Relaxed surfaces of RhPdBe2 (Fm-3m)

Miller indices refer to the conventional cell with roughly a = 5.6 Å. A slab's termination, or an adsorbate's site, needn't be the most stable one. Unless it was free, the lattice is the bulk crystal's, which may come from another functional.

A (110) slab (14 Be, 7 Pd and 7 Rh atoms), relaxed in PBEsol:
28
Lattice="3.916 0 0 0 5.5381 0 0 0 26.0881" pbc="T T F"
Rh 0 0 7.22
Pd 0 2.769 7.159
Be 1.958 1.338 7.258
Be 1.958 4.2 7.258
Be 0 1.378 9.093
Rh 1.958 2.769 9.11
Be 0 4.16 9.093
Pd 1.958 0 9.174
Rh 0 0 11.095
Be 1.958 1.395 11.097
Pd 0 2.769 11.074
Be 1.958 4.143 11.097
Pd 1.958 0 13.044
Be 0 1.388 13.044
Rh 1.958 2.769 13.044
Be 0 4.15 13.044
Rh 0 0 14.993
Be 1.958 1.395 14.991
Pd 0 2.769 15.015
Be 1.958 4.143 14.991
Pd 1.958 0 16.914
Be 0 1.378 16.996
Rh 1.958 2.769 16.978
Be 0 4.16 16.996
Be 1.958 1.338 18.83
Be 1.958 4.2 18.83
Rh 0 0 18.869
Pd 0 2.769 18.929

A (100) slab (12 Be, 6 Pd and 6 Rh atoms), relaxed in PBEsol with the first 8 atoms held:
24
Lattice="3.916 0 0 0 3.916 0 0 0 29.5698" pbc="T T F"
Be 1.958 0 12.708
Be 0 1.958 12.708
Pd 0 0 14.093
Rh 1.958 1.958 14.093
Be 1.958 0 15.477
Be 0 1.958 15.477
Rh 0 0 16.862
Pd 1.958 1.958 16.862
Be 1.958 0 7.389
Be 0 1.958 7.389
Pd 0 0 8.52
Rh 1.958 1.958 8.48
Be 1.958 0 9.968
Be 0 1.958 9.968
Rh 0 0 11.319
Pd 1.958 1.958 11.309
Be 1.958 0 18.239
Be 0 1.958 18.239
Pd 0 0 19.605
Rh 1.958 1.958 19.614
Be 1.958 0 21.042
Be 0 1.958 21.042
Rh 0 0 22.3
Pd 1.958 1.958 22.334

A (210) slab (36 Be, 18 Pd and 18 Rh atoms), relaxed in PBEsol:
72
Lattice="5.5381 0 0 0 12.3836 0 0 0 25.4853" pbc="T T F"
Rh 0 12.278 7.323
Pd 2.769 12.299 7.293
Be 1.336 10.565 7.944
Be 4.202 10.565 7.944
Be 1.392 4.149 7.985
Be 4.146 4.149 7.985
Pd 0 2.427 8.352
Rh 2.769 2.447 8.385
Pd 2.769 8.698 8.415
Rh 0 8.714 8.463
Be 1.341 6.853 9.046
Be 4.198 6.853 9.046
Be 1.36 0.585 9.053
Be 4.178 0.585 9.053
Rh 0 5.019 9.517
Pd 2.769 5.033 9.534
Rh 2.769 11.136 9.719
Pd 0 11.141 9.776
Be 1.402 3.078 10.17
Be 4.136 3.078 10.17
Be 1.376 9.265 10.267
Be 4.162 9.265 10.267
Rh 0 1.227 10.924
Pd 2.769 1.223 10.91
Pd 0 7.422 10.894
Rh 2.769 7.42 10.864
Be 1.395 5.568 11.474
Be 4.143 5.568 11.474
Be 1.393 11.778 11.598
Be 4.145 11.778 11.598
Pd 0 3.725 12.033
Rh 2.769 3.717 12.055
Pd 2.769 9.897 12.146
Rh 0 9.901 12.164
Be 1.381 1.858 12.743
Be 4.157 1.858 12.743
Be 1.396 8.049 12.743
Be 4.142 8.049 12.743
Rh 0 6.198 13.321
Pd 2.769 6.201 13.34
Rh 2.769 12.382 13.43
Pd 0 12.374 13.452
Be 1.393 4.321 13.888
Be 4.145 4.321 13.888
Be 1.395 10.531 14.012
Be 4.143 10.531 14.012
Rh 0 2.488 14.561
Pd 2.769 2.492 14.576
Pd 0 8.676 14.591
Rh 2.769 8.679 14.621
Be 1.376 6.834 15.219
Be 4.162 6.834 15.219
Be 1.402 0.637 15.315
Be 4.136 0.637 15.315
Pd 0 4.957 15.71
Rh 2.769 4.963 15.767
Rh 0 11.08 15.969
Pd 2.769 11.066 15.951
Be 1.36 3.13 16.433
Be 4.178 3.13 16.433
Be 1.341 9.245 16.439
Be 4.198 9.245 16.439
Rh 0 7.385 17.022
Pd 0 1.289 17.134
Rh 2.769 1.269 17.1
Pd 2.769 7.401 17.07
Be 1.336 5.534 17.541
Be 4.202 5.534 17.541
Be 1.392 11.949 17.5
Be 4.146 11.949 17.5
Rh 0 3.821 18.162
Pd 2.769 3.8 18.192

A (331) slab (36 Be, 18 Pd and 18 Rh atoms), relaxed in PBEsol:
72
Lattice="7.8321 0 0 1.958 8.5348 0 0 0 25.7748" pbc="T T F"
Pd 3.919 2.684 7.269
Be 2.031 1.28 7.705
Be 5.803 1.273 7.709
Rh 7.833 0.112 7.87
Rh 5.871 8.525 7.862
Be 3.901 7.263 8.202
Be 7.844 7.264 8.214
Pd 5.875 5.831 8.409
Pd 1.954 5.862 8.394
Be 3.917 4.488 8.781
Be 7.827 4.502 8.83
Rh 5.938 3.139 9.05
Rh 1.892 3.155 9.041
Be 3.915 1.783 9.374
Be 7.834 1.821 9.373
Pd 1.953 0.457 9.792
Pd 5.879 0.453 9.797
Be 1.959 7.639 9.977
Be 5.873 7.634 10.002
Rh 3.915 6.278 10.314
Rh 7.832 6.284 10.326
Be 1.954 4.949 10.627
Be 5.877 4.941 10.633
Pd 3.915 3.59 10.957
Pd 7.832 3.597 11.003
Be 1.957 2.274 11.292
Be 5.874 2.272 11.299
Rh 3.915 0.915 11.632
Rh 7.833 0.911 11.637
Be 3.917 8.069 11.963
Be 7.83 8.072 11.969
Pd 1.959 6.732 12.226
Pd 5.872 6.732 12.231
Be 3.915 5.396 12.556
Be 7.833 5.39 12.559
Rh 1.977 4.042 12.886
Rh 5.855 4.044 12.889
Be 3.917 2.689 13.219
Be 7.831 2.696 13.216
Pd 1.96 1.354 13.544
Pd 5.873 1.353 13.549
Be 3.915 0.016 13.812
Be 7.834 0.013 13.805
Rh 3.917 7.171 14.143
Rh 7.831 7.175 14.138
Be 1.958 5.814 14.475
Be 5.875 5.811 14.483
Pd 3.917 4.495 14.817
Pd 7.832 4.489 14.772
Be 1.955 3.144 15.142
Be 5.878 3.137 15.148
Rh 7.832 1.801 15.449
Rh 3.917 1.808 15.46
Be 5.873 0.446 15.798
Be 1.959 0.452 15.773
Pd 1.954 7.633 15.978
Pd 5.879 7.628 15.983
Be 3.917 6.302 16.401
Be 7.831 6.265 16.401
Rh 1.894 4.947 16.725
Rh 5.94 4.931 16.734
Be 7.837 3.584 16.945
Be 3.915 3.598 16.994
Pd 5.878 2.224 17.38
Pd 1.957 2.254 17.366
Be 3.931 0.823 17.573
Be 7.82 0.822 17.561
Rh 7.832 7.974 17.905
Rh 3.919 8.095 17.913
Be 2.029 6.813 18.066
Be 5.802 6.805 18.07
Pd 3.913 5.402 18.506
